Crystal record: RaMg2TeS2 (Immm)

RaMg2TeS2 was built from RaMg2S3 (Immm; itself a constructed crystal) by replacing 33.3% of the S by Se in an ordered pattern, then replacing Se by Te.

Structure relaxed by r2SCAN in our DFT code. Also run on that structure: the hybrid HSE06 (our DFT code). Relaxed separately: PBEsol (our DFT code).

Computing times, on virtual CPUs of a shared Intel Xeon server
Method | k-points | One run
r2SCAN (our DFT code) | 6×6×6 | 2.6 min on 1 CPU
PBEsol (our DFT code) | 6×6×6 | 96 s on 1 CPU
mBJ (VASP) | 6×6×6 | not given
TASK (VASP) | 6×6×6 | not given
HSE06 (our DFT code) | 4×4×4 | 3 min on 2 CPUs
HISS (our DFT code) | 4×4×4 | 2.9 min on 2 CPUs
One run is the wall time to compute the 6-atom cell from scratch, at fixed geometry with those k-points, plus any analysis of its bands, orbitals and charges, which differs between methods.

Spin-orbit coupling is left out of the properties listed below, though the crystal holds Ra and Te. The formation energy's elemental references include the S8 molecule.

data_RaMg2TeS2
_symmetry_space_group_name_H-M 'Immm'
_symmetry_Int_Tables_number 71
_cell_length_a 4.292
_cell_length_b 5.523
_cell_length_c 13.811
_cell_angle_alpha 90
_cell_angle_beta 90
_cell_angle_gamma 90
loop_
_atom_site_label
_atom_site_fract_x
_atom_site_fract_y
_atom_site_fract_z
Mg1 0 0 0.2957
Te1 0 0 0.5
S1 0.5 0 0.2039
Ra1 0 0 0

Ra has 4 S at 3.54 and 4 Te at 3.50 Å; Mg has 4 S at 2.49 to 2.76 and 1 Te at 2.82 Å.

Band gap (eV): r2SCAN gives 1.92, HSE06 gives 2.24, PBEsol gives 1.27
Formation energy (eV/atom): r2SCAN gives −1.671, PBEsol gives −1.436
Volume per atom (Å³): r2SCAN gives 27.28, PBEsol gives 26.45
Bulk modulus (GPa): PBEsol gives 47
Harmonic-mean electron mass (m_e): r2SCAN gives 0.372, PBEsol gives 0.338
Long-wavelength refractive index: r2SCAN gives 2.26

In r2SCAN the gap is direct; the valence edge is mainly Te p; the conduction edge is mainly Ra d. TASK in the program VASP disagrees on the band gap, giving 2.97 eV.

At 0 K, r2SCAN finds it unstable, with imaginary vibration at the zone centre (down to 35i cm⁻¹).